Relaxed point defects in Bi4SeS5 (C2/m)

Each is one defect in a periodic cell, named by the atoms that it adds and removes. Nearby atoms may have rearranged, and its site needn't be the most stable one. Unless it was free, the lattice is the bulk crystal's, which may come from another functional.

One interstitial Cu atom (Bi20CuS25Se5, charge +3), relaxed in HSE06:
51
Lattice="8.806 -6.0979 -0.2434 -2.0208 -8.1305 7.8988 -6.7853 -6.0979 -7.6554" pbc="T T T"
S -0.995 -10.519 -6.802
Bi 1.355 -10.193 -5.788
Bi -7.112 -8.063 -5.527
S -4.614 -8.112 -5.02
S 0.305 -8.405 -4.216
S 1.192 -12.25 -3.866
S -2.347 -10.277 -2.595
S -2.08 -6.183 -2.649
S -2.229 -14.264 -2.516
Bi 0.187 -10.18 -2.271
Bi 0.352 -14.31 -2.219
Bi 0.387 -6.068 -2.165
Bi 5.853 -6.13 -1.181
S 3.163 -14.156 -1.114
S 3.109 -10.152 -1.117
Bi 5.795 -10.223 -1.121
S 3.199 -6.051 -1.105
Bi -2.826 -16.265 -0.861
S -5.654 -12.087 -0.853
Bi -2.986 -8.107 -0.791
Bi -2.967 -12.087 -0.679
Se 0.13 -4.057 -0.123
Se 0.054 -8.134 0.029
Se 0.116 -16.273 0.151
Se 0.02 -12.212 0.179
S 5.736 -8.161 0.666
Bi 3.001 -12.16 0.812
Bi 3.022 -8.116 0.764
Bi 2.875 -4.03 0.847
S -3.094 -6.026 1.045
Bi -5.862 -14.125 1.114
Bi -5.774 -10.106 1.086
S -3.08 -10.053 1.154
S -3.346 -13.706 1.773
Bi -0.158 -14.262 2.132
Bi -0.142 -10.115 2.063
Bi -0.235 -6.079 2.143
S 2.26 -14.169 2.747
S 2.296 -10.116 2.669
S 2.232 -6.053 2.66
S -5.887 -12.13 3.007
Cu -3.675 -12.136 3.373
S 7.486 -10.071 3.574
S -1.463 -12.214 3.858
S -1.295 -7.937 3.861
S -3.937 -10.448 4.924
S 4.524 -11.995 5.055
Bi 7.182 -12.162 5.418
Bi -1.443 -10.084 5.678
S 1.335 -10.139 6.811
Se -2.041 -8.195 7.731

One interstitial Cu atom (Bi20CuS25Se5, charge +2, atomic moments summing to 0.8 μB), relaxed in HSE06:
51
Lattice="8.806 -6.0979 -0.2434 -2.0208 -8.1305 7.8988 -6.7853 -6.0979 -7.6554" pbc="T T T"
S -0.963 -10.451 -6.769
Bi 1.477 -10.175 -5.771
Bi -7.09 -8.052 -5.517
S -4.585 -8.104 -5.042
S 0.438 -8.338 -4.172
S 1.22 -12.234 -3.87
S -2.109 -6.112 -2.664
S -2.308 -10.233 -2.605
S -2.224 -14.254 -2.492
Bi 0.203 -10.153 -2.266
Bi 0.353 -14.294 -2.215
Bi 0.375 -6.063 -2.187
S 3.162 -14.14 -1.135
Bi 5.837 -10.191 -1.079
S 3.151 -10.137 -1.126
S 3.191 -6.064 -1.111
Bi 5.868 -6.11 -1.128
S -5.647 -12.106 -0.899
Bi -2.852 -16.275 -0.808
Bi -2.996 -8.117 -0.78
Bi -2.964 -12.121 -0.663
Se 0.135 -4.067 -0.093
Se 0.047 -8.132 0.03
Se 0.098 -16.244 0.133
Se 0.023 -12.199 0.165
S 5.729 -8.124 0.737
Bi 3.015 -12.175 0.797
Bi 3.012 -8.118 0.766
Bi 2.919 -4.032 0.82
Bi -5.843 -14.144 1.054
Bi -5.8 -10.156 1.077
S -3.091 -6.057 1.078
S -3.096 -10.059 1.169
S -3.298 -13.791 1.61
Bi -0.163 -14.23 2.149
Bi -0.157 -10.121 2.083
Bi -0.236 -6.08 2.152
S 2.283 -14.184 2.713
S 2.285 -10.12 2.667
S 2.232 -6.066 2.657
S -6.127 -12.168 2.904
Cu -3.779 -12.21 3.366
S 7.516 -10.069 3.592
S -1.442 -12.205 3.851
S -1.304 -7.963 3.869
S -4.019 -10.429 5.007
S 4.536 -11.994 5.075
Bi 7.17 -12.174 5.422
Bi -1.538 -10.127 5.672
S 1.309 -10.225 6.747
Se -2.03 -8.159 7.777

One interstitial Cu atom (Bi20CuS25Se5, charge +1), relaxed in HSE06:
51
Lattice="8.806 -6.0979 -0.2434 -2.0208 -8.1305 7.8988 -6.7853 -6.0979 -7.6554" pbc="T T T"
S -1.142 -10.07 -6.786
Bi 1.65 -10.084 -5.749
Bi -7.033 -8.129 -5.45
S 4.195 -10.087 -5.293
S -4.521 -8.084 -5.03
S 0.7 -12.17 -4.108
S 1.33 -8.117 -3.872
S -7.494 -10.175 -3.652
S -2.28 -14.243 -2.733
S -2.207 -10.135 -2.667
S -2.251 -6.107 -2.654
Bi 0.203 -14.178 -2.259
Bi 0.294 -10.213 -2.18
Bi 0.243 -6.074 -2.204
S 3.159 -14.179 -1.262
S 3.16 -10.226 -1.137
S 3.142 -6.084 -1.13
S -5.659 -12.229 -1.004
Bi 5.851 -10.163 -0.971
Bi 5.836 -6.099 -0.991
Bi -2.982 -16.257 -0.877
Bi -2.964 -12.194 -0.854
Bi -2.94 -8.116 -0.84
Se -0.098 -16.264 -0.1
Se -0.003 -12.232 -0.084
Se -0.004 -8.146 -0.029
Se 0.005 -4.074 0.003
Bi 3.001 -12.174 0.722
Bi -5.853 -10.167 0.737
Bi 2.944 -8.128 0.788
Bi 2.964 -4.092 0.805
S 5.654 -8.153 0.918
Bi -5.832 -14.257 0.989
S -3.133 -14.272 1.045
S -3.211 -10.201 1.06
S -3.138 -6.101 1.156
Bi -0.329 -10.109 2.128
Bi -0.294 -14.257 2.204
Bi -0.279 -6.05 2.203
S 2.219 -14.294 2.65
S 2.174 -10.177 2.585
S 2.253 -6.107 2.617
Cu 2.83 -16.271 3.586
S -1.253 -12.205 3.853
S -0.791 -8.193 4.002
S 4.531 -12.261 4.973
S 4.513 -16.237 5.079
Bi 7.008 -12.232 5.462
Bi -1.603 -10.176 5.707
S 1.028 -10.149 6.754
Se -2.008 -8.124 7.864

One interstitial Cu atom (Bi20CuS25Se5, atomic moments summing to 0.7 μB), relaxed in HSE06:
51
Lattice="8.806 -6.0979 -0.2434 -2.0208 -8.1305 7.8988 -6.7853 -6.0979 -7.6554" pbc="T T T"
S -1.161 -10.067 -6.773
Bi 1.652 -10.133 -5.741
Bi -7.073 -8.147 -5.464
S 4.214 -10.1 -5.302
S -4.537 -8.118 -5.056
S 0.823 -12.164 -4.037
S 1.186 -8.154 -3.931
S -7.625 -10.165 -3.703
S -2.257 -14.216 -2.714
S -2.234 -10.14 -2.649
S -2.237 -6.089 -2.641
Bi 0.253 -14.179 -2.258
Bi 0.284 -10.192 -2.18
Bi 0.28 -6.064 -2.205
S 3.177 -14.17 -1.261
S 3.155 -6.107 -1.16
S 3.161 -10.232 -1.143
S -5.639 -12.249 -1.021
Bi 5.861 -10.178 -0.967
Bi 5.849 -6.086 -0.986
Bi -2.95 -16.257 -0.87
Bi -2.947 -12.211 -0.823
Bi -2.925 -8.121 -0.816
Se -0.093 -16.246 -0.068
Se 0.005 -12.22 -0.065
Se -0.003 -8.133 -0.007
Se -0.002 -4.07 -0.016
Bi 2.992 -12.158 0.728
Bi -5.858 -10.16 0.735
Bi 2.944 -8.11 0.778
Bi 2.945 -4.083 0.777
S 5.646 -8.132 0.922
Bi -5.844 -14.266 0.963
S -3.157 -14.265 1.076
S -3.224 -10.182 1.095
S -3.148 -6.087 1.171
Bi -0.31 -10.166 2.139
Bi -0.337 -14.303 2.208
Bi -0.287 -6.083 2.205
S 2.204 -14.327 2.63
S 2.203 -10.17 2.601
S 2.267 -6.1 2.614
Cu 2.876 -16.283 3.564
S -1.101 -12.183 3.922
S -0.984 -8.156 3.918
S 4.529 -12.238 4.982
S 4.515 -16.24 5.1
Bi 7.037 -12.212 5.442
Bi -1.592 -10.153 5.681
S 1.059 -10.141 6.723
Se -2.012 -8.114 7.853

One interstitial Cu atom (Bi20CuS25Se5, charge -1), relaxed in HSE06:
51
Lattice="8.806 -6.0979 -0.2434 -2.0208 -8.1305 7.8988 -6.7853 -6.0979 -7.6554" pbc="T T T"
S -1.234 -10.147 -6.7
Bi 1.472 -10.466 -5.381
Bi -7.056 -8.31 -5.397
S -4.473 -8.28 -5.069
S 4.028 -10.002 -5.03
S 0.864 -7.827 -3.952
S 1.441 -12.588 -3.845
S -2.224 -10.143 -2.778
S -2.226 -6.039 -2.7
S -2.245 -14.302 -2.648
Bi 0.354 -10.029 -2.517
Bi 0.325 -5.946 -2.192
Bi 0.281 -14.386 -2.1
S 3.203 -6.187 -1.305
S 3.143 -10.273 -1.241
S 3.135 -14.323 -1.131
Bi 5.852 -10.188 -1.116
Bi 5.822 -6.117 -0.992
S -5.675 -12.222 -0.857
Bi -2.924 -12.163 -0.886
Bi -2.913 -8.166 -0.902
Bi -2.934 -16.249 -0.772
Se 0.005 -12.154 -0.151
Se -0.013 -8.054 -0.125
Se -0.057 -4.01 -0.069
Se -0.014 -16.383 0.004
Se 0.005 -0.071 0.006
Bi 2.967 -12.144 0.648
Bi 2.974 -8.111 0.695
Bi 2.923 -4.08 0.755
S 5.62 -8.13 0.914
Bi -5.847 -14.259 1.012
Bi -5.858 -10.183 1.008
S -3.116 -10.153 1.039
S -3.155 -6.081 1.04
S -3.149 -14.161 1.08
Bi -0.39 -13.964 2.066
Bi -0.281 -10.077 2.134
Bi -0.335 -6.178 2.089
S 2.257 -10.144 2.536
S 2.254 -6.127 2.517
S 2.133 -14.264 2.66
Cu 1.097 -16.154 3.535
S -0.845 -12.116 3.907
S -0.864 -8.144 3.888
S -0.968 -4.162 3.972
S 4.514 -16.171 4.997
S 4.536 -12.182 5.05
Bi 7.041 -12.195 5.584
Bi -1.782 -10.048 5.775
S 1.126 -9.998 6.779
